Relaxed surfaces of In3GaO6 (Ia-3)

Miller indices refer to the conventional cell with roughly a = 9.9 Å. A slab's termination, or an adsorbate's site, needn't be the most stable one. Unless it was free, the lattice is the bulk crystal's, which may come from another functional.

A (111) slab (16 Ga, 48 In and 96 O atoms), relaxed in r2SCAN:
160
Lattice="14.0508 0 0 7.0254 12.1683 0 0 0 24.9575" pbc="T T F"
O 5.46 3.138 7.172
O 8.603 3.159 7.172
O 7.013 5.871 7.172
O 7.208 0.056 7.467
O 3.47 5.898 7.467
O 10.398 6.214 7.467
O 14.288 6.071 7.585
O 12.164 8.927 7.585
O 15.7 9.339 7.585
O 15.747 3.427 7.739
O 9.145 8.986 7.739
O 17.26 11.924 7.739
In 12.324 6.839 7.935
In 16.017 7.253 7.935
In 13.811 10.245 7.935
Ga 7.025 4.056 7.956
In 5.551 1.231 8.07
In 10.209 4.192 8.07
In 5.316 6.745 8.07
In 8.748 1.289 8.252
In 3.767 3.948 8.252
Ga 14.181 4.272 8.329
In 8.561 6.932 8.252
Ga 10.66 9.919 8.329
Ga 17.311 10.145 8.329
In 11.941 0.75 8.461
In 1.705 1.452 8.461
In 7.43 9.966 8.461
O 13.653 1.929 8.552
O 12.308 4.651 8.612
O 17.92 8.334 8.612
O 19.604 10.859 8.552
O 11.924 11.352 8.612
O 8.895 11.548 8.552
O 3.762 1.86 9.041
O 10.559 2.328 9.041
O 6.755 7.98 9.041
O 7.031 2.278 9.201
O 5.483 4.94 9.201
O 8.562 4.95 9.201
O 12.505 7.237 10.025
O 15.581 7.211 10.025
O 14.066 9.888 10.025
O 14.368 4.188 10.248
O 10.494 9.8 10.248
O 17.291 10.349 10.248
O 9.02 0.755 10.525
O 3.17 3.979 10.525
O 8.887 7.434 10.525
O 12.05 0.727 10.611
O 1.63 1.369 10.611
O 7.397 10.072 10.611
In 13.719 2.131 10.821
In 12.539 5.212 10.838
In 17.318 8.253 10.838
In 19.397 10.815 10.821
In 12.295 10.871 10.838
In 9.037 11.391 10.821
Ga 10.477 1.994 11.044
Ga 3.513 2.098 11.044
Ga 7.085 8.077 11.044
Ga 14.051 8.112 11.043
In 7.291 1.894 11.236
In 5.02 4.908 11.236
In 8.765 5.367 11.236
In 15.836 5.372 11.282
In 10.785 7.936 11.282
In 15.532 11.029 11.282
O 3.833 0.13 11.523
O 5.349 2.744 11.533
O 9 3.261 11.533
O 12.021 3.255 11.523
O 6.727 6.164 11.533
O 5.221 8.784 11.523
O 10.844 5.859 11.909
O 17.605 6.461 11.909
O 13.703 12.016 11.909
O 14.047 6.344 12.044
O 12.522 8.999 12.044
O 15.584 8.993 12.044
O 14.055 1.768 12.913
O 8.554 11.281 12.913
O 19.543 11.288 12.913
O 10.496 1.651 13.048
O 3.207 2.253 13.048
O 7.373 8.265 13.048
O 7.324 1.948 13.425
O 5.051 4.852 13.425
O 16.08 4.858 13.434
O 8.702 5.369 13.425
O 10.217 7.982 13.434
O 15.855 11.497 13.434
In 3.266 0.176 13.676
In 5.285 2.745 13.722
In 12.265 2.741 13.676
In 9.031 3.205 13.722
In 6.76 6.218 13.722
In 5.545 9.252 13.676
Ga 0 0 13.914
Ga 6.966 0.035 13.914
Ga 10.537 6.015 13.914
Ga 3.573 6.118 13.914
In 15.562 2.9 14.12
In 14.383 5.982 14.137
In 12.04 8.89 14.137
In 8.781 9.409 14.12
In 15.73 9.465 14.137
In 17.809 12.028 14.12
O 12.421 6.743 14.347
O 16.052 7.386 14.347
O 13.68 10.208 14.347
O 5.164 0.679 14.432
O 10.881 4.133 14.432
O 5.031 7.357 14.432
O 13.734 3.924 14.71
O 17.836 9.932 14.71
O 10.582 10.481 14.71
O 1.546 0.875 14.933
O 12.52 0.901 14.933
O 7.01 10.392 14.933
O 5.489 3.162 15.756
O 8.568 3.172 15.756
O 7.019 5.834 15.756
O 7.296 0.132 15.917
O 3.492 5.784 15.917
O 10.289 6.252 15.917
O 15.794 3.462 16.345
O 9.152 8.928 16.345
O 17.207 11.947 16.345
O 14.449 6.183 16.406
O 12.181 8.732 16.406
O 15.523 9.422 16.406
In 12.346 6.66 16.497
In 16.16 7.362 16.497
In 13.646 10.314 16.497
Ga 13.921 3.84 16.629
Ga 17.816 10.136 16.629
Ga 10.416 10.361 16.629
In 5.49 1.181 16.706
In 10.283 4.164 16.706
In 5.303 6.824 16.706
In 8.735 1.367 16.888
In 3.842 3.92 16.888
In 8.5 6.881 16.888
In 12.084 0.859 17.023
In 1.727 1.273 17.023
Ga 7.025 4.056 17.001
In 7.265 10.036 17.023
O 12.354 4.685 17.218
O 17.867 8.356 17.218
O 11.931 11.295 17.218
O 13.813 2.041 17.373
O 19.427 10.942 17.373
O 8.912 11.353 17.373
O 3.652 1.898 17.491
O 10.581 2.214 17.491
O 6.843 8.056 17.491
O 7.037 2.241 17.786
O 5.448 4.953 17.786
O 8.591 4.974 17.786

A (332) slab (20 Ga, 60 In and 120 O atoms), relaxed in r2SCAN with the first 81 atoms held:
200
Lattice="14.0508 0 0 0 16.476 0 0 0 25.9468" pbc="T T F"
In 5.269 4.166 10.896
In 12.294 4.166 10.896
O 12.38 8.281 10.864
O 8.868 0.73 11.188
In 3.257 1.607 11.349
In 1.5 4.384 11.283
O 10.864 5.67 11.372
O 0.326 13.982 11.406
Ga 0 1.498 11.58
Ga 7.025 1.498 11.58
In 10.794 1.389 11.812
O 13.725 5.489 11.754
O 3.187 13.802 11.789
In 12.551 15.087 11.878
O 5.183 2.265 11.973
O 9.021 10.659 12.345
O 1.67 11.191 12.297
In 5.013 14.869 12.342
In 1.756 15.306 12.264
In 8.782 15.306 12.264
O 1.545 2.519 12.422
O 12.534 2.567 12.414
O 7.053 7.556 12.4
O 12.083 10.683 12.387
In 13.795 12.092 12.408
O 6.728 16.131 12.388
O 10.24 8.039 12.457
O 3.485 7.483 12.555
Ga 3.513 11.983 12.64
Ga 10.538 11.983 12.64
O 3.541 0.006 12.724
O 10.836 15.926 12.822
O 8.542 4.922 12.866
O 5.481 4.97 12.857
O 0.298 7.834 12.891
In 2.012 9.096 12.937
In 7.281 11.873 12.871
O 8.993 13.282 12.892
O 12.055 13.306 12.934
O 14.023 16.409 12.879
In 5.269 8.659 13.015
In 12.294 8.659 13.015
O 5.355 12.774 12.982
O 1.842 5.224 13.306
In 8.526 8.878 13.401
O 7.351 2 13.525
In 10.282 6.1 13.467
O 3.838 10.163 13.49
Ga 0 5.991 13.699
Ga 7.025 5.991 13.699
O 10.212 1.819 13.908
In 3.769 5.882 13.93
O 6.7 9.983 13.873
In 5.525 3.105 13.997
O 12.208 6.759 14.092
In 1.756 3.323 14.383
In 8.782 3.323 14.383
O 8.696 15.684 14.416
In 6.769 0.109 14.526
In 12.038 2.886 14.46
O 13.753 4.148 14.507
O 8.57 7.013 14.54
O 5.509 7.061 14.532
O 0.028 12.05 14.518
O 1.996 15.153 14.463
O 5.057 15.177 14.505
O 3.215 12.532 14.575
O 10.51 11.977 14.674
Ga 3.513 0 14.758
Ga 10.538 0 14.758
O 10.566 4.499 14.842
O 3.81 3.944 14.94
O 1.968 1.299 15.01
O 6.997 4.426 14.998
O 1.517 9.415 14.984
O 12.506 9.463 14.975
O 7.323 12.328 15.009
In 0.256 16.367 14.989
O 12.38 0.792 15.1
O 5.029 1.323 15.053
In 9.038 13.59 15.056
O 10.714 6.783 7.246
O 0.17 4.861 7.256
O 3.207 4.607 7.635
In 12.511 6.031 7.75
O 12.107 1.728 8.04
O 1.659 2.076 7.958
In 8.898 6.323 7.962
In 13.81 2.994 8.143
In 4.943 5.785 8.148
In 1.739 6.085 8.133
O 6.865 6.637 8.089
O 9.081 1.742 8.168
O 7.01 15.113 8.165
O 3.461 7.324 8.403
O 3.461 15.16 8.44
O 10.394 15.514 8.383
Ga 3.329 2.979 8.525
O 0.227 15.366 8.494
Ga 10.56 2.835 8.606
O 5.488 3.715 8.622
O 9.026 4.309 8.586
O 14.001 7.186 8.626
O 5.467 12.434 8.631
O 8.607 12.465 8.617
In 1.96 0.088 8.665
In 7.385 2.859 8.728
O 11.936 4.251 8.725
In 12.316 16.188 8.729
In 5.306 16.094 8.896
O 1.71 12.766 9.12
In 8.541 16.33 9.063
O 3.861 1.265 9.176
Ga 7.025 13.461 9.272
In 10.205 13.633 9.315
O 7.266 9.488 9.46
Ga 0.135 13.699 9.52
In 3.768 13.383 9.581
O 6.708 1.033 9.671
O 10.27 9.308 9.688
In 5.583 10.708 9.829
O 12.316 14.15 9.76
In 8.764 10.841 10.033
O 8.866 6.797 10.064
In 6.776 7.61 10.183
In 1.745 10.92 10.172
O 13.703 11.448 10.175
O 0.036 3.06 10.266
O 2.014 6.17 10.308
O 5.096 6.171 10.263
In 11.95 10.382 10.272
O 5.477 14.544 10.328
O 8.565 14.556 10.324
O 3.23 3.562 10.382
Ga 3.506 7.533 10.408
O 10.476 3.015 10.526
Ga 10.481 7.682 10.643
O 1.912 8.857 10.628
O 10.57 12.013 10.632
O 1.512 0.438 10.735
O 12.516 0.472 10.727
In 0.252 7.388 10.723
O 4.957 8.8 10.727
O 3.771 11.447 10.676
O 7.339 3.407 10.806
In 9.038 4.679 10.8
O 7.038 11.959 10.786
In 5.289 13.082 15.221
In 12.305 13.073 15.204
O 8.789 9.81 15.495
O 0.29 6.469 15.644
In 1.517 13.256 15.569
O 10.897 14.664 15.633
Ga 6.902 10.381 15.714
In 3.261 10.568 15.697
In 10.852 10.35 15.988
Ga 0.005 10.485 16.049
O 13.817 14.516 16.014
O 3.159 6.207 16.129
O 5.248 11.125 16.132
In 12.519 7.65 16.227
In 1.71 7.86 16.419
In 8.733 7.837 16.535
O 7.06 0.234 16.58
In 13.663 4.645 16.585
In 5.079 7.461 16.602
O 10.243 0.609 16.663
O 9.15 3.28 16.698
O 1.457 3.709 16.651
Ga 10.417 4.744 16.739
O 1.553 11.486 16.686
O 12.475 11.529 16.691
O 3.468 0.132 16.782
O 12.172 3.087 16.765
Ga 3.798 4.534 16.771
O 6.801 8.654 16.77
O 10.684 8.456 16.912
O 3.53 8.79 16.876
In 2.114 1.761 17.097
In 7.263 4.518 17.125
O 11.952 5.728 17.139
O 8.48 14.059 17.121
In 12.262 1.088 17.22
O 14.044 8.842 17.15
O 5.509 13.995 17.153
O 0.354 0.592 17.287
In 5.288 1.328 17.337
O 5.393 5.459 17.334
O 8.916 5.84 17.267
In 8.498 1.447 17.623
O 3.812 2.88 17.659
Ga 0.098 15.208 17.742
In 10.172 15.177 17.669
Ga 7.009 15.177 17.757
O 1.793 14.476 17.927
O 6.813 2.662 17.959
In 3.861 14.948 17.974
O 12.325 15.659 18.228
O 5.487 16.101 18.701
O 8.59 16.152 18.749
